Relaxed surfaces of Mn3Ge5Ni24 (R-3m)

Miller indices refer to the conventional cell with roughly a = 5.0 Å, c = 49.0 Å. A slab's termination, or an adsorbate's site, needn't be the most stable one. Unless it was free, the lattice is the bulk crystal's, which may come from another functional.

A (0001) slab (5 Ge, 3 Mn and 24 Ni atoms, net moment 20.5 μB), relaxed in r2SCAN with the first 16 atoms held:
32
Lattice="5.0059 0 0 -2.5029 4.3352 0 0 0 28.6039" pbc="T T F"
Ni 1.251 0.723 11.243
Ni 3.754 0.723 11.243
Mn 0 2.89 11.243
Ni 2.503 2.89 11.243
Mn 0 0 13.262
Ni -1.246 2.171 13.298
Ni 1.246 2.171 13.298
Ni 0 4.328 13.298
Ni 0 1.438 15.346
Ge 2.503 1.445 15.304
Ni -1.258 3.616 15.346
Ni 1.258 3.616 15.346
Ni 1.256 0.725 17.382
Ni 3.75 0.725 17.382
Ge 0 2.89 17.389
Ni 2.503 2.885 17.382
Ge 0 0 7.103
Ni -1.246 2.171 7.188
Ni 1.246 2.171 7.188
Ni 0 4.329 7.188
Ni 0 1.442 9.184
Mn 2.503 1.445 9.229
Ni -1.254 3.614 9.184
Ni 1.254 3.614 9.184
Ge 0 0 19.419
Ni 2.503 0.004 19.42
Ni 1.255 2.166 19.42
Ni 3.751 2.166 19.42
Ni 0 1.444 21.411
Ni -1.253 3.613 21.411
Ni 1.253 3.613 21.411
Ge 2.503 1.445 21.55

A (0001) slab (5 Ge, 3 Mn and 24 Ni atoms, net moment 20.5 μB), relaxed in r2SCAN with the first 16 atoms held:
32
Lattice="5.0059 0 0 -2.5029 4.3352 0 0 0 28.6057" pbc="T T F"
Ni 1.245 0.719 11.217
Ni 3.761 0.719 11.217
Ni 2.503 2.897 11.217
Ge 0 2.89 11.259
Mn 0 0 13.301
Ni 2.503 0.007 13.265
Ni 1.257 2.164 13.265
Ni 3.749 2.164 13.265
Ni 0 1.445 15.32
Mn 2.503 1.445 15.32
Ni -1.251 3.613 15.32
Ni 1.251 3.613 15.32
Mn 0 2.89 17.339
Ni 1.257 0.726 17.375
Ni 3.749 0.726 17.375
Ni 2.503 2.883 17.375
Ge 0 0 7.064
Ni 2.503 0 7.196
Ni 1.252 2.167 7.196
Ni 3.754 2.167 7.196
Ni 0 1.445 9.189
Ge 2.503 1.445 9.178
Ni -1.251 3.613 9.189
Ni 1.251 3.613 9.189
Ge 0 0 19.373
Ni 2.503 0.002 19.416
Ni 1.253 2.167 19.416
Ni 3.753 2.167 19.416
Ni 0 1.441 21.399
Ni -1.255 3.615 21.399
Ni 1.255 3.615 21.399
Ge 2.503 1.445 21.55

A (10-14) slab (15 Ge, 9 Mn and 72 Ni atoms, net moment 63.3 μB), relaxed in r2SCAN with the first 32 atoms held:
96
Lattice="5.0059 0 0 0 17.351 0 0 0 24.5173" pbc="T T F"
Ni 2.503 0.014 11.239
Ni 1.245 2.182 11.229
Ni 3.761 2.182 11.229
Ni 0 4.346 11.24
Ge 2.503 4.35 11.233
Ni 1.251 6.509 11.236
Ni 3.754 6.509 11.236
Ge 0 8.668 11.24
Ni 2.503 8.672 11.232
Ni 1.258 10.836 11.244
Ni 3.748 10.836 11.244
Ni 0 13.004 11.233
Mn 2.503 13.04 11.228
Ni 1.251 15.185 11.236
Ni 3.754 15.185 11.236
Mn 0 17.329 11.245
Ni 1.257 0.733 13.274
Ni 3.749 0.733 13.274
Ge 0 2.866 13.29
Ni 2.503 2.908 13.282
Ni 1.247 5.065 13.276
Ni 3.759 5.065 13.276
Ni 0 7.231 13.28
Ge 2.503 7.231 13.28
Ni 1.247 9.397 13.284
Ni 3.759 9.397 13.284
Ge 0 11.597 13.27
Ni 2.503 11.554 13.278
Ni 1.257 13.73 13.286
Ni 3.749 13.73 13.286
Ni 0 15.907 13.28
Mn 2.503 15.907 13.28
Mn 0 11.539 7.011
Mn 2.503 15.936 7.04
Ge 0 2.953 7.064
Ge 2.503 7.193 7.07
Ni 1.243 0.786 7.219
Ni 3.763 0.786 7.219
Ni 2.503 2.916 7.225
Ni 1.246 5.071 7.204
Ni 3.76 5.071 7.204
Ni 0 7.225 7.211
Ni 1.269 9.358 7.225
Ni 3.737 9.358 7.225
Ni 2.503 11.535 7.214
Ni 1.263 13.724 7.192
Ni 3.743 13.724 7.192
Ni 0 15.941 7.19
Ge 2.503 1.431 9.226
Ni 0 1.481 9.217
Ni 1.25 3.623 9.202
Ni 3.755 3.623 9.202
Ge 0 5.786 9.2
Ni 2.503 5.789 9.203
Ni 1.259 7.943 9.212
Ni 3.747 7.943 9.212
Ni 0 10.121 9.174
Ge 2.503 10.143 9.211
Ni 1.232 12.279 9.18
Ni 3.774 12.279 9.18
Mn 0 14.468 9.192
Ni 2.503 14.48 9.168
Ni 1.259 16.638 9.17
Ni 3.747 16.638 9.17
Mn 2.503 1.429 15.339
Ni 1.26 3.641 15.311
Ni 3.746 3.641 15.311
Ge 0 5.804 15.311
Ni 2.503 5.797 15.303
Ni 1.248 7.956 15.315
Ni 3.758 7.956 15.315
Ni 0 10.108 15.305
Ge 2.503 10.102 15.315
Ni 1.249 12.28 15.325
Ni 3.757 12.28 15.325
Ni 2.503 14.434 15.322
Mn 0 14.482 15.316
Ni 1.242 16.632 15.346
Ni 3.764 16.632 15.346
Ni 0 1.452 15.359
Ni 2.503 -0.001 17.335
Ni 1.251 2.227 17.328
Ni 3.755 2.227 17.328
Ni 0 4.362 17.31
Ni 1.249 6.513 17.304
Ni 3.757 6.513 17.304
Ni 2.503 8.668 17.308
Ni 1.255 10.823 17.305
Ni 3.751 10.823 17.305
Ni 0 12.969 17.323
Ni 1.27 15.151 17.329
Ni 3.736 15.151 17.329
Ge 2.503 4.378 17.422
Ge 0 8.667 17.447
Ge 2.503 12.98 17.415
Mn 0 0.007 17.454
